Relaxed crystal structures

Cs2BaO2 (R-3m), relaxed in r2SCAN+rVV10:
{"group": "R-3m", "cell": {"a": 3.977, "c": 29.885}, "sites": [["Cs", "6c", 0, 0, 0.2281], ["Ba", "3a", 0, 0, 0], ["O", "6c", 0, 0, 0.3851]]}

K2HgO2 (I4/mmm), relaxed in r2SCAN+D4:
{"group": "I4/mmm", "cell": {"a": 3.878, "c": 13.937}, "sites": [["K", "4e", 0, 0, 0.3301], ["Hg", "2a", 0, 0, 0], ["O", "4e", 0, 0, 0.1411]]}

Rb2CdO2 (Pbcn), relaxed in r2SCAN+rVV10:
{"group": "Pbcn", "cell": {"a": 10.505, "b": 6.311, "c": 6.249}, "sites": [["Rb", "8d", 0.3445, 0.1091, 0.1], ["Cd", "4c", 0, 0.0377, 0.25], ["O", "8d", 0.0965, 0.1892, -0.0186]]}

K2BaO2 (R-3m), relaxed in r2SCAN+D4:
{"group": "R-3m", "cell": {"a": 4.001, "c": 25.14}, "sites": [["K", "6c", 0, 0, 0.2249], ["Ba", "3a", 0, 0, 0], ["O", "6c", 0, 0, 0.3948]]}

K2BaO2 (P-3m1), relaxed in LDA:
{"group": "P-3m1", "cell": {"a": 4.032, "c": 6.961}, "sites": [["K", "2d", "1/3", "2/3", 0.638], ["Ba", "1a", 0, 0, 0], ["O", "2d", "1/3", "2/3", 0.2112]]}

Y2O2Te (I4/mmm), relaxed in r2SCAN+D4:
{"group": "I4/mmm", "cell": {"a": 3.913, "c": 12.407}, "sites": [["Y", "4e", 0, 0, 0.3371], ["Te", "2a", 0, 0, 0], ["O", "4d", 0, 0.5, 0.25]]}

Cs2RaO2 (R-3m), relaxed in r2SCAN+rVV10:
{"group": "R-3m", "cell": {"a": 4.055, "c": 30.021}, "sites": [["Cs", "6c", 0, 0, 0.2272], ["Ra", "3a", 0, 0, 0], ["O", "6c", 0, 0, 0.3872]]}
